Relaxed crystal structures

EuAu (Pnma), relaxed in r2SCAN:
{"group": "Pnma", "cell": {"a": 7.694, "b": 4.71, "c": 5.986}, "sites": [["Eu", "4c", 0.1826, 0.25, 0.1389], ["Au", "4c", 0.0401, 0.25, 0.6432]]}

Na2Au3Sn (R-3m), relaxed in r2SCAN:
{"group": "R-3m", "cell": {"a": 5.743, "c": 13.464}, "sites": [["Na", "6c", 0, 0, 0.3758], ["Au", "9d", 0.5, 0, 0.5], ["Sn", "3a", 0, 0, 0]]}

Ca2MgAu3 (R-3m), relaxed in r2SCAN:
{"group": "R-3m", "cell": {"a": 5.869, "c": 13.05}, "sites": [["Ca", "6c", 0, 0, 0.3733], ["Au", "9d", 0.5, 0, 0.5], ["Mg", "3a", 0, 0, 0]]}

LiMg3Au2 (P4mm), relaxed in r2SCAN:
{"group": "P4mm", "cell": {"a": 3.374, "c": 9.352}, "sites": [["Au", "1a", 0, 0, 0], ["Mg", "1b", 0.5, 0.5, 0.1619], ["Li", "1a", 0, 0, 0.3326], ["Au", "1b", 0.5, 0.5, 0.4727], ["Mg", "1a", 0, 0, 0.6266], ["Mg", "1b", 0.5, 0.5, 0.8389]]}

NaAu2In (P63/mmc), relaxed in r2SCAN:
{"group": "P6_3/mmc", "cell": {"a": 4.689, "c": 8.878}, "sites": [["In", "2a", 0, 0, 0], ["Na", "2c", "1/3", "2/3", 0.25], ["Au", "4f", "1/3", "2/3", 0.5907]]}

ScMgAu4 (P4/mmm), relaxed in r2SCAN:
{"group": "P4/mmm", "cell": {"a": 3.5, "c": 8.837}, "sites": [["Mg", "1a", 0, 0, 0], ["Sc", "1d", 0.5, 0.5, 0.5], ["Au", "2h", 0.5, 0.5, 0.1602], ["Au", "2g", 0, 0, 0.3353]]}

Na2Au3Sn (P63/mmc), no spin, relaxed in r2SCAN:
{"group": "P6_3/mmc", "cell": {"a": 5.768, "c": 8.827}, "sites": [["Na", "4f", "1/3", "2/3", 0.0654], ["Sn", "2a", 0, 0, 0], ["Au", "6h", 0.8261, 0.6522, 0.25]]}

Na2AuTl (P63/mmc), relaxed in r2SCAN:
{"group": "P6_3/mmc", "cell": {"a": 4.997, "c": 9.114}, "sites": [["Tl", "2b", 0, 0, 0.25], ["Au", "2c", "1/3", "2/3", 0.25], ["Na", "4f", "1/3", "2/3", 0.5796]]}

Na2AuTl (Pnma), no spin, relaxed in r2SCAN:
{"group": "Pnma", "cell": {"a": 9.277, "b": 4.956, "c": 8.527}, "sites": [["Tl", "4c", 0.3141, 0.25, 0.247], ["Au", "4c", 0.2468, 0.25, 0.5793], ["Na", "4c", 0.589, 0.25, 0.5383], ["Na", "4c", 0.9228, 0.25, 0.6181]]}

Na2AuTl (Cmcm), no spin, relaxed in r2SCAN:
{"group": "Cmcm", "cell": {"a": 9.836, "b": 7.159, "c": 5.666}, "sites": [["Au", "4a", 0, 0, 0], ["Tl", "4c", 0, 0.3514, 0.25], ["Na", "8g", 0.1839, 0.7041, 0.25]]}

Na2AuTl (Pnma), relaxed in r2SCAN:
{"group": "Pnma", "cell": {"a": 9.276, "b": 4.956, "c": 8.527}, "sites": [["Tl", "4c", 0.3141, 0.25, 0.247], ["Au", "4c", 0.2468, 0.25, 0.5793], ["Na", "4c", 0.589, 0.25, 0.5383], ["Na", "4c", 0.9228, 0.25, 0.6182]]}
